Relaxed point defects in ZnInAsSe (R3m)

Each is one defect in a periodic cell, named by the atoms that it adds and removes. Nearby atoms may have rearranged, and its site needn't be the most stable one. Unless it was free, the lattice is the bulk crystal's, which may come from another functional.

One interstitial Pt atom (As12In12PtSe12Zn12, charge +4), relaxed in r2SCAN+rVV10:
49
Lattice="-8.346 2.4093 -6.7598 -2.0865 -8.4325 -6.7598 -10.4325 1.2046 6.7598" pbc="T T T"
As -10.432 -6.03 -11.144
In -10.475 -3.683 -10.116
Se -6.279 -3.626 -7.672
Se -4.152 -7.207 -7.552
Se -8.325 0.009 -7.556
Se -10.456 -3.606 -7.519
Se -14.6 -3.642 -7.439
Zn -8.345 -4.818 -6.923
Zn -16.703 -4.887 -6.8
Zn -12.504 -4.866 -6.765
Zn -10.37 -1.203 -6.817
As -8.362 -4.814 -4.468
As -4.084 -4.645 -4.502
As -6.09 -1.213 -4.499
As -16.717 -4.921 -4.383
As -12.465 -4.823 -4.354
As -18.88 -1.19 -4.383
As -14.653 -1.235 -4.396
As -10.423 -1.176 -4.397
As -12.485 2.413 -4.391
Pt -6.276 -3.625 -4.165
In -16.803 -2.479 -3.546
In -12.562 -2.407 -3.498
In -14.61 1.161 -3.492
In -14.595 -6.004 -3.432
In -10.442 1.198 -3.397
In -10.499 -6.077 -3.3
In -8.509 -2.343 -3.251
In -6.328 1.204 -3.35
In -6.275 -6.188 -3.245
In -3.967 -2.283 -3.244
Se -12.507 -2.382 -0.866
Se -14.583 1.195 -0.861
Se -10.436 1.203 -0.783
Se -6.271 1.183 -0.754
Se -10.417 -6.018 -0.717
Se -8.373 -2.389 -0.684
Se -4.15 -2.386 -0.674
Zn -14.591 -3.566 -0.212
Zn -16.655 -0.017 -0.208
Zn -12.536 -0.009 -0.113
Zn -10.496 -3.597 -0.04
Zn -6.275 -3.618 -0.043
Zn -8.386 0.036 0.008
Zn -4.144 0.064 -0.05
As -12.429 0.047 2.33
As -8.318 0.027 2.414
In -10.409 -1.221 3.324
Zn -10.432 1.205 6.708

One interstitial Pt atom (As12In12PtSe12Zn12), relaxed in r2SCAN+rVV10:
49
Lattice="-8.346 2.4093 -6.7598 -2.0865 -8.4325 -6.7598 -10.4325 1.2046 6.7598" pbc="T T T"
As -10.382 -5.991 -10.936
In -10.403 -3.55 -10.137
Se -4.533 -7.092 -7.549
Se -10.488 -3.692 -7.499
Se -14.578 -3.621 -7.544
Se -6.28 -3.632 -7.539
Se -8.407 -0.399 -7.549
Zn -12.559 -4.892 -6.755
Zn -16.619 -4.815 -6.722
Zn -8.372 -4.833 -6.732
Zn -10.561 -1.316 -6.721
Zn -20.432 -4.574 -6.489
As -16.637 -4.855 -4.32
As -12.54 -4.863 -4.335
As -4.183 -4.857 -4.316
As -8.337 -4.809 -4.322
As -14.652 -1.228 -4.344
As -10.492 -1.234 -4.317
As -6.298 -1.192 -4.317
As -18.781 -1.139 -4.316
As -12.576 2.376 -4.314
In -10.448 1.197 -3.507
In -14.564 -6.15 -3.417
In -6.275 -6.055 -3.436
In -10.429 -6.015 -3.446
In -12.581 -2.45 -3.45
In -16.736 -2.437 -3.45
In -8.385 -2.4 -3.438
In -4.242 -2.449 -3.431
In -14.675 1.176 -3.446
In -6.194 1.201 -3.381
Pt -1.143 -0.672 -1.258
Se -10.223 -5.898 -0.796
Se -12.521 -2.446 -0.804
Se -8.345 -2.372 -0.785
Se -4.235 -2.441 -0.774
Se -14.638 1.22 -0.8
Se -10.495 1.174 -0.831
Se -6.354 1.197 -0.739
Zn -12.565 -0.028 -0.114
Zn -6.295 -3.626 -0.004
Zn -14.605 -3.519 0.036
Zn -10.394 -3.549 0.042
Zn -16.606 -0.057 0.036
Zn -8.435 0.011 0.006
Zn -4.332 -0.046 0.044
As -12.628 -0.068 2.297
As -8.395 0.013 2.426
In -10.513 -1.107 3.345

One interstitial Pt atom (As12In12PtSe12Zn12, charge +1, atomic moments summing to 0.6 μB), relaxed in r2SCAN+rVV10:
49
Lattice="-8.346 2.4093 -6.7598 -2.0865 -8.4325 -6.7598 -10.4325 1.2046 6.7598" pbc="T T T"
As -10.426 -6.017 -11.116
In -10.42 -3.641 -10.153
Se -4.156 -7.242 -7.59
Se -6.269 -3.617 -7.614
Se -8.353 0.027 -7.587
Se -14.605 -3.652 -7.497
Se -10.443 -3.603 -7.537
Zn -16.689 -4.871 -6.753
Zn -12.502 -4.847 -6.761
Zn -8.349 -4.82 -6.835
Zn -10.403 -1.186 -6.803
As -4.101 -4.834 -4.451
As -6.225 -1.143 -4.451
As -8.425 -4.86 -4.41
As -14.624 -1.222 -4.396
As -10.448 -1.16 -4.387
As -12.492 2.368 -4.394
As -16.699 -4.863 -4.346
As -12.47 -4.819 -4.346
As -18.813 -1.188 -4.348
Pt -6.239 -3.613 -4.133
In -14.581 -6.006 -3.472
In -16.72 -2.43 -3.506
In -12.528 -2.396 -3.497
In -14.598 1.179 -3.498
In -6.327 -6.167 -3.353
In -8.49 -2.388 -3.353
In -4.02 -2.326 -3.39
In -10.407 1.221 -3.43
In -6.284 1.22 -3.395
In -10.47 -6.047 -3.31
Se -12.525 -2.406 -0.848
Se -4.155 -2.399 -0.769
Se -14.606 1.197 -0.849
Se -10.443 1.201 -0.792
Se -6.261 1.192 -0.778
Se -10.417 -6.013 -0.713
Se -8.374 -2.387 -0.737
Zn -14.599 -3.626 -0.113
Zn -6.267 -3.619 -0.057
Zn -16.704 0.017 -0.113
Zn -12.551 -0.019 -0.079
Zn -4.145 0.019 -0.052
Zn -10.474 -3.583 0.003
Zn -8.367 0.031 0.002
As -12.448 0.036 2.338
As -8.318 0.039 2.416
In -10.401 -1.194 3.29
Zn -10.439 1.206 6.745

One interstitial Pt atom (As12In12PtSe12Zn12, charge +3, atomic moments summing to 0.6 μB), relaxed in r2SCAN+rVV10:
49
Lattice="-8.346 2.4093 -6.7598 -2.0865 -8.4325 -6.7598 -10.4325 1.2046 6.7598" pbc="T T T"
As -10.441 -6.031 -11.135
In -10.449 -3.67 -10.136
Se -6.284 -3.633 -7.659
Se -4.149 -7.214 -7.564
Se -8.324 0.016 -7.566
Se -14.601 -3.644 -7.452
Se -10.458 -3.604 -7.531
Zn -8.355 -4.822 -6.904
Zn -16.698 -4.89 -6.776
Zn -12.501 -4.866 -6.767
Zn -10.371 -1.198 -6.811
As -8.373 -4.828 -4.453
As -4.102 -4.711 -4.485
As -6.15 -1.196 -4.488
As -16.703 -4.91 -4.366
As -12.456 -4.82 -4.356
As -18.861 -1.181 -4.366
As -14.649 -1.233 -4.388
As -10.436 -1.177 -4.394
As -12.494 2.398 -4.389
Pt -6.261 -3.615 -4.158
In -16.775 -2.463 -3.545
In -12.552 -2.4 -3.501
In -14.605 1.166 -3.498
In -14.579 -6.001 -3.442
In -10.429 1.205 -3.417
In -6.31 1.22 -3.374
In -6.299 -6.186 -3.265
In -10.492 -6.066 -3.291
In -8.516 -2.364 -3.267
In -3.984 -2.29 -3.286
Se -12.52 -2.392 -0.862
Se -14.594 1.191 -0.86
Se -10.445 1.198 -0.793
Se -6.266 1.182 -0.769
Se -10.41 -6.012 -0.708
Se -8.372 -2.388 -0.693
Se -4.145 -2.387 -0.704
Zn -14.599 -3.583 -0.181
Zn -16.665 -0.018 -0.185
Zn -12.543 -0.014 -0.107
Zn -10.497 -3.587 -0.017
Zn -6.267 -3.616 -0.036
Zn -8.38 0.041 -0.001
Zn -4.14 0.056 -0.046
As -12.431 0.047 2.329
As -8.313 0.043 2.408
In -10.399 -1.205 3.315
Zn -10.432 1.206 6.723

One interstitial Pt atom (As24In24PtSe24Zn24, charge +2), relaxed in r2SCAN+rVV10:
97
Lattice="12.519 7.2278 0 12.519 -7.2278 0 -4.173 4.8185 -13.5197" pbc="T T T"
Zn 2.087 1.208 -13.496
Zn 6.262 1.189 -13.51
Zn 10.399 1.217 -13.452
Zn 4.179 4.778 -13.489
Zn 8.356 4.819 -13.506
Zn 12.496 4.846 -13.465
Zn 16.714 4.828 -13.468
Zn 20.846 4.788 -13.474
Zn 2.089 8.431 -13.517
Zn 6.289 8.434 -13.479
Zn 10.449 8.439 -13.499
Zn -0.007 4.78 -13.446
As 8.346 -2.426 -11.068
As 2.087 1.199 -11.087
As 6.264 1.193 -11.104
As 10.433 1.2 -11.054
As 14.605 1.207 -11.099
As 4.167 4.813 -11.087
As 8.349 4.817 -11.101
As 12.521 4.821 -11.061
As 16.693 4.811 -11.064
As 6.268 8.432 -11.075
As 10.446 8.435 -11.089
As -0.017 4.811 -11.045
In 4.179 -0.003 -10.212
In 8.344 -0.011 -10.206
In 12.532 0 -10.187
In -2.093 3.599 -10.157
In 2.085 3.606 -10.203
In 6.263 3.606 -10.236
In 10.431 3.616 -10.205
In 14.607 3.607 -10.181
In 18.781 3.608 -10.178
In 4.173 7.227 -10.215
In 8.363 7.224 -10.218
In 12.525 7.23 -10.184
Se 4.183 -0.014 -7.562
Se 8.355 -0.007 -7.556
Se 16.698 0.01 -7.562
Se 2.083 3.615 -7.552
Se 6.261 3.613 -7.59
Se 10.447 3.616 -7.557
Se 8.372 7.232 -7.569
Se 10.424 -3.616 -7.503
Se 12.531 0 -7.531
Se 14.604 3.623 -7.522
Se 18.782 3.613 -7.525
Se 12.524 7.234 -7.531
Zn 4.17 2.395 -6.872
Zn 8.363 2.405 -6.875
Zn 6.282 6.04 -6.873
Zn 6.269 -1.199 -6.805
Zn 10.443 -1.196 -6.771
Zn 14.628 -1.207 -6.805
Zn 0.006 2.414 -6.769
Zn 12.526 2.41 -6.769
Zn 16.695 2.413 -6.775
Zn 20.859 2.4 -6.759
Zn 10.436 6.015 -6.812
Zn 14.613 6.039 -6.769
As 6.33 -1.277 -4.375
As 14.611 -1.19 -4.369
As 18.845 -1.161 -4.433
As 4.141 2.326 -4.429
As 8.391 2.415 -4.432
As 10.547 6.029 -4.383
As 12.508 -4.797 -4.338
As 10.422 -1.219 -4.34
As 20.812 2.304 -4.329
As 12.478 2.412 -4.338
As 16.646 2.426 -4.345
As 14.657 6.091 -4.335
Pt 6.301 3.596 -4.085
In 8.381 -2.504 -3.411
In 12.521 -2.391 -3.413
In 10.428 1.168 -3.352
In 14.566 1.221 -3.413
In 22.945 1.2 -3.415
In 12.596 4.813 -3.405
In 16.711 4.837 -3.424
In 16.559 -2.411 -3.289
In 6.151 1.018 -3.299
In 2 1.228 -3.293
In 18.672 1.222 -3.33
In 8.488 4.978 -3.32
Se 8.351 -2.434 -0.776
Se 12.518 -2.408 -0.772
Se 14.603 1.212 -0.773
Se 22.961 1.19 -0.773
Se 12.536 4.812 -0.769
Se 16.704 4.816 -0.778
Se 16.669 -2.4 -0.696
Se 2.087 1.204 -0.693
Se 6.249 1.173 -0.703
Se 10.422 1.201 -0.736
Se 18.776 1.187 -0.719
Se 8.372 4.83 -0.719
